Relaxed structures: amorphous Co63B19P18

A learned potential made each cell by melting and quenching, and DFT then relaxed it at 0 K.

A cell of the glass, with its volume free (19 B, 63 Co and 18 P atoms), relaxed in r2SCAN:
100
Lattice="9.9483 0 0 0 9.9483 0 0 0 9.9483" pbc="T T T"
Co 3.87 5.242 0.009
Co 3.371 1.222 0.149
Co 5.921 3.958 0.226
Co 7.119 0.283 0.316
Co 8.146 2.689 0.306
Co 1.655 6.231 0.355
Co 2.357 8.495 0.615
Co 5.088 8.807 0.591
Co 1.152 0.941 0.932
P 3.977 3.206 0.953
Co 9.816 4.551 1.025
Co 6.131 6.308 1.059
B 5.08 0.812 1.181
P 3.841 6.902 1.322
P 7.636 4.612 1.43
B 0.609 7.751 1.53
P 7.039 8.23 1.607
Co 9.093 9.222 1.64
Co 8.658 6.737 1.707
P 0.758 2.892 2.018
P 8.023 1.215 2.129
Co 6.166 2.431 2.129
Co 2.219 4.613 2.141
B 1.197 9.329 2.3
Co 3.483 9.775 2.259
Co 4.845 4.743 2.436
P 0.578 5.991 2.704
Co 6.152 9.917 2.736
Co 2.774 2.18 2.752
Co 2.353 7.395 2.811
B 4.68 1.43 2.867
Co 8.541 3.238 2.881
Co 5.17 7.566 2.946
Co 0.045 1.124 3.078
Co 7.02 5.504 3.313
Co 0.052 8.026 3.582
Co 7.508 7.956 3.829
B 6.671 3.605 3.962
P 3.339 4.478 3.988
Co 7.132 1.623 4.248
P 3.613 8.474 4.241
Co 1.764 9.62 4.205
Co 4.803 2.957 4.286
Co 0.768 3.195 4.334
Co 4.13 0.597 4.534
Co 9.048 5.919 4.453
B 6.906 9.632 4.619
B 9.2 1.951 4.702
Co 1.637 5.524 4.672
B 6.231 6.712 4.728
P 2.196 1.692 4.839
Co 4.174 6.346 4.878
Co 8.915 9.93 4.988
Co 8.251 3.574 5.313
B 8.892 7.836 5.252
Co 6.058 4.841 5.431
Co 5.444 8.506 5.384
B 0.47 8.761 5.53
Co 2.141 7.611 5.591
P 0.14 4.651 6.058
B 5.114 0.58 6.285
Co 1.029 0.71 6.418
Co 6.184 2.41 6.429
P 4.426 3.795 6.408
B 5.624 6.684 6.383
Co 7.031 0.21 6.494
Co 3.525 1.867 6.505
B 3.901 7.433 6.548
Co 0.052 7.049 6.643
P 8.745 1.523 6.68
Co 7.452 7.717 6.667
Co 8.093 5.46 6.774
B 1.887 5.937 6.831
Co 3.435 9.374 6.794
Co 2.15 3.961 6.93
B 1.23 8.723 7.087
Co 4.078 5.677 7.441
Co 9.143 9.264 7.592
Co 8.293 3.339 7.781
Co 6.181 4.373 7.792
Co 5.267 8.019 7.962
Co 2.363 7.443 8.117
P 2.217 1.871 8.215
B 8.778 6.825 8.177
B 6.923 9.261 8.219
Co 5.348 0.6 8.338
Co 0.321 5.26 8.298
B 2.364 5.316 8.536
Co 0.066 1.784 8.569
Co 4.12 3.11 8.596
Co 1.56 9.787 8.681
P 6.52 2.368 8.839
P 5.745 6.097 8.921
P 3.645 9.208 8.949
B 9.629 3.623 9.218
Co 7.965 5.303 9.275
Co 7.388 7.742 9.331
Co 0.021 7.84 9.477
P 9.299 0.11 9.643
Co 1.751 3.576 9.585

A cell of the glass, with its volume free (19 B, 63 Co and 18 P atoms), relaxed in r2SCAN:
100
Lattice="9.9325 0 0 0 9.9325 0 0 0 9.9325" pbc="T T T"
Co 5.42 2.51 0.151
B 6.795 4.178 0.244
Co 9.687 6.492 0.164
P 4.564 0.516 0.368
Co 1.476 2.76 0.398
P 3.409 3.7 0.542
P 2.986 7.575 0.476
B 8.508 1.148 0.708
Co 6.151 6.026 0.977
Co 0.35 0.181 1.141
Co 3.755 5.711 1.127
Co 5.063 8.355 1.219
Co 2.785 9.617 1.24
Co 6.634 0.414 1.256
B 9.44 8.222 1.349
P 8.158 5.366 1.386
Co 7.547 2.826 1.535
P 9.875 3.306 1.802
Co 1.356 5.021 1.775
Co 1.305 7.687 1.764
B 8.435 9.734 1.823
Co 3.469 1.978 1.948
Co 7.454 7.999 2.027
Co 5.239 3.914 2.158
B 5.047 6.141 2.621
P 1.664 0.915 2.791
P 6.012 1.809 2.829
Co 9.325 6.555 2.751
Co 9.324 1.541 2.915
Co 3.557 7.468 2.853
Co 4.688 0.058 3.08
B 6.933 3.73 3.261
Co 6.964 5.752 3.293
Co 9.523 9.014 3.349
Co 8.835 4.158 3.513
P 1.624 6.4 3.467
Co 1.508 3.113 3.553
Co 3.392 5.13 3.666
Co 7.22 9.833 3.744
P 3.751 2.982 3.806
Co 5.787 7.872 3.809
Co 2.038 8.948 3.804
B 8.025 7.669 4.117
B 5.145 6.118 4.406
Co 7.377 2.302 4.501
B 3.978 8.586 4.455
Co 5.549 4.132 4.638
B 8.747 0.841 4.712
B 8.617 5.875 4.684
Co 0.837 0.94 4.912
Co 0.193 7.193 4.914
P 9.67 2.855 5.017
B 5.297 9.544 5.095
Co 4.754 1.634 5.271
Co 2.849 7.03 5.3
Co 0.641 4.911 5.47
B 6.891 8.455 5.458
B 4.129 5.318 5.567
Co 6.914 6.452 5.586
Co 8.818 9.157 5.713
Co 2.886 3.737 5.755
P 1.163 8.799 5.82
Co 3.227 9.566 6.022
Co 8.113 4.326 6.143
P 6.447 2.461 6.394
Co 5.042 7.836 6.407
Co 6.621 0.203 6.516
B 8.938 6.457 6.493
Co 8.566 1.818 6.69
P 2.985 1.666 6.814
Co 0.943 2.797 6.881
Co 5.035 3.988 6.951
Co 1.202 6.881 7.153
B 1.701 4.748 7.304
Co 1.023 0.308 7.363
Co 3.468 5.762 7.352
P 5.89 5.961 7.457
Co 7.573 7.876 7.495
P 3.055 7.964 7.615
P 8.712 9.827 7.766
Co 5.009 1.686 7.932
B 9.099 3.29 7.939
Co 9.704 5.159 7.867
B 9.276 7.113 8.228
Co 2.987 3.419 8.29
Co 7.087 3.438 8.276
Co 3.304 0.004 8.493
B 0.867 3.671 8.7
Co 5.738 9.366 8.662
Co 7.549 5.772 8.899
Co 7.288 1.251 8.956
Co 9.627 1.643 8.962
Co 4.639 7.126 9.004
Co 5.049 4.705 9.191
Co 1.218 8.329 9.222
Co 1.869 5.536 9.295
P 1.613 0.744 9.467
P 6.708 7.718 9.727
Co 8.453 8.91 9.688
Co 9.051 3.983 9.862

A cell of the glass, with its volume free (19 B, 63 Co and 18 P atoms), relaxed in r2SCAN:
100
Lattice="9.9481 0 0 0 9.9481 0 0 0 9.9481" pbc="T T T"
Co 2.763 5.809 0.107
Co 8.696 5.947 0.127
B 9.14 0.479 0.221
Co 6.978 1.124 0.21
Co 7.466 3.579 0.167
B 6.898 6.989 0.311
Co 3.396 2.99 0.455
Co 8.238 8.571 0.454
Co 0.957 1.678 0.747
B 5.464 3.078 0.889
Co 9.813 3.91 0.93
B 0.836 5.734 0.94
P 5.967 8.832 0.914
Co 3.728 8.708 1.181
P 2.681 0.594 1.438
B 3.844 4.783 1.509
Co 5.8 5.164 1.53
B 9.692 7.374 1.567
Co 0.361 9.359 1.605
Co 4.855 1.104 1.675
Co 8.777 1.633 1.894
P 7.996 4.629 1.999
Co 1.824 7.15 2.031
Co 2.017 4.504 2.185
Co 7.613 6.847 2.203
Co 6.743 2.826 2.393
Co 7.108 9.782 2.511
B 8.667 8.556 2.56
P 0.417 2.892 2.736
Co 9.793 5.642 2.718
Co 2.423 2.159 2.855
Co 4.435 3.403 3.039
Co 5.483 8.153 3.036
Co 3.922 5.846 3.32
P 3.415 8.009 3.261
Co 1.983 9.638 3.364
B 3.794 0.882 3.483
B 7.545 1.375 3.551
P 6.066 6.255 3.736
Co 0.18 7.87 3.706
Co 9.17 0.143 3.879
P 1.712 5.877 3.882
Co 5.611 1.226 4.124
Co 7.864 5.152 4.247
Co 8.691 2.729 4.311
Co 7.619 8.027 4.383
P 6.534 3.249 4.49
Co 0.934 1.503 4.632
Co 0.823 3.985 4.6
B 6.082 9.269 4.745
Co 4.057 9.385 4.794
Co 3.317 1.844 5.198
Co 2.36 7.541 5.163
P 0.849 9.271 5.282
Co 5.374 4.919 5.372
Co 0.068 6.209 5.361
Co 7.582 0.836 5.647
Co 2.861 5.027 5.653
Co 5.762 7.413 5.916
B 3.867 6.628 6.092
P 7.976 6.597 6.094
P 9.299 2.109 6.345
B 7.09 8.907 6.3
Co 5.741 2.498 6.369
Co 8.663 4.313 6.394
Co 9.048 8.504 6.364
P 3.079 0.142 6.647
Co 5.429 0.081 6.638
P 3.898 3.462 6.609
Co 1.503 2.536 6.705
P 0.956 4.714 6.751
P 6.563 4.408 7.184
Co 3.86 8.176 7.336
Co 1.392 8.834 7.325
Co 2.106 6.469 7.618
Co 4.455 5.62 7.741
Co 9.574 6.187 7.789
B 5.818 8.414 7.77
Co 7.758 2.439 7.934
Co 3.728 1.724 7.956
Co 7.466 7.436 8.147
Co 7.478 9.891 8.086
B 5.942 1.406 8.187
Co 9.894 1.091 8.33
Co 2.583 4.14 8.27
B 8.186 4.712 8.425
Co 9.947 3.676 8.464
P 9.439 8.812 8.514
Co 5.347 3.385 8.726
P 1.799 2.201 8.857
Co 6.463 5.451 9.09
Co 4.969 9.773 9.126
B 0.945 5.367 9.176
P 2.911 7.837 9.285
Co 2.259 9.935 9.285
Co 5.091 7.332 9.409
Co 0.773 7.475 9.649
B 4.903 1.745 9.692
B 8.921 2.2 9.768
B 4.565 4.899 9.815

A cell of the glass, with its volume free (19 B, 63 Co and 18 P atoms), relaxed in r2SCAN:
100
Lattice="9.9617 0 0 0 9.9617 0 0 0 9.9617" pbc="T T T"
Co 3.847 1.31 0.235
Co 1.934 7.929 0.325
P 4.158 3.539 0.429
Co 3.577 5.764 0.496
P 6.005 0.776 0.671
Co 9.78 4.093 0.671
Co 1.423 0.524 0.823
B 8.023 5.114 1
Co 9.557 6.757 1.014
Co 2.126 2.816 1.085
Co 7.743 2.683 1.191
Co 5.926 4.422 1.196
P 4.011 7.991 1.372
P 1.502 5.402 1.497
Co 6.829 6.616 1.557
Co 6.919 8.975 1.71
Co 8.98 0.313 1.822
P 0.495 8.692 1.819
P 9.946 2.26 1.86
B 3.034 1.088 2.12
B 4.86 6.01 2.118
Co 4.704 2.41 2.294
Co 4.703 9.889 2.286
Co 3.474 4.468 2.45
Co 2.468 9.119 2.59
Co 6.775 1.18 2.686
B 8.43 6.165 2.681
Co 2.802 6.735 2.727
B 6.575 3.311 2.867
Co 8.485 4.196 2.91
Co 1.056 3.75 2.999
B 2.929 2.71 3.189
Co 8.953 8.079 3.235
Co 0.42 6.086 3.346
Co 5.17 7.624 3.337
Co 6.244 5.277 3.447
Co 1.489 1.332 3.459
B 7.134 7.152 3.484
B 1.252 7.946 3.613
B 7.896 9.79 3.597
Co 8.919 1.866 3.847
B 5.924 9.496 3.835
B 5.745 2.217 4.041
B 4.194 5.792 3.982
B 3.925 9.154 4.063
Co 4.005 1.233 4.548
Co 4.549 3.77 4.55
Co 2.301 4.992 4.596
Co 8.367 5.989 4.788
Co 7.083 3.441 4.913
Co 9.685 3.858 5.042
Co 1.938 9.527 4.956
Co 6.777 0.87 5.081
Co 3.158 7.397 5.063
Co 7.264 8.326 5.095
Co 9.351 9.766 5.066
P 2.436 2.822 5.195
B 0.471 5.607 5.28
Co 0.504 7.613 5.393
Co 5.866 6.212 5.581
Co 4.965 9.151 5.719
Co 0.796 1.651 5.981
P 8.556 2.321 6.087
B 1.828 6.178 6.205
B 4.991 1.023 6.398
P 5.633 4.1 6.508
Co 3.757 5.298 6.503
B 0.743 9.591 6.595
Co 4.04 2.647 6.794
Co 1.455 4.085 6.826
P 7.691 6.569 6.825
P 4.369 7.425 6.906
Co 2.825 0.397 7.005
P 6.997 9.867 7.045
Co 8.915 8.378 7.136
Co 6.613 2.118 7.175
Co 9.764 5.964 7.155
Co 7.571 4.477 7.429
Co 8.918 0.765 7.49
B 2.223 2.226 7.451
Co 2.094 7.746 7.466
Co 6.319 7.976 7.672
Co 5.102 0.292 8.311
P 9.815 4.191 8.388
P 3.167 5.984 8.404
Co 0.78 9.53 8.55
Co 5.214 4.719 8.635
Co 2.876 3.684 8.732
Co 0.877 2.279 8.846
Co 8.371 2.684 8.86
P 0.041 7.47 8.902
Co 4.219 7.862 9.132
P 2.895 9.654 9.092
Co 7.782 6.264 9.179
Co 1.231 5.684 9.265
Co 5.938 2.535 9.416
B 7.194 4.247 9.519
Co 8.347 8.833 9.546
P 9.306 0.863 9.674
P 6.329 7.867 9.817
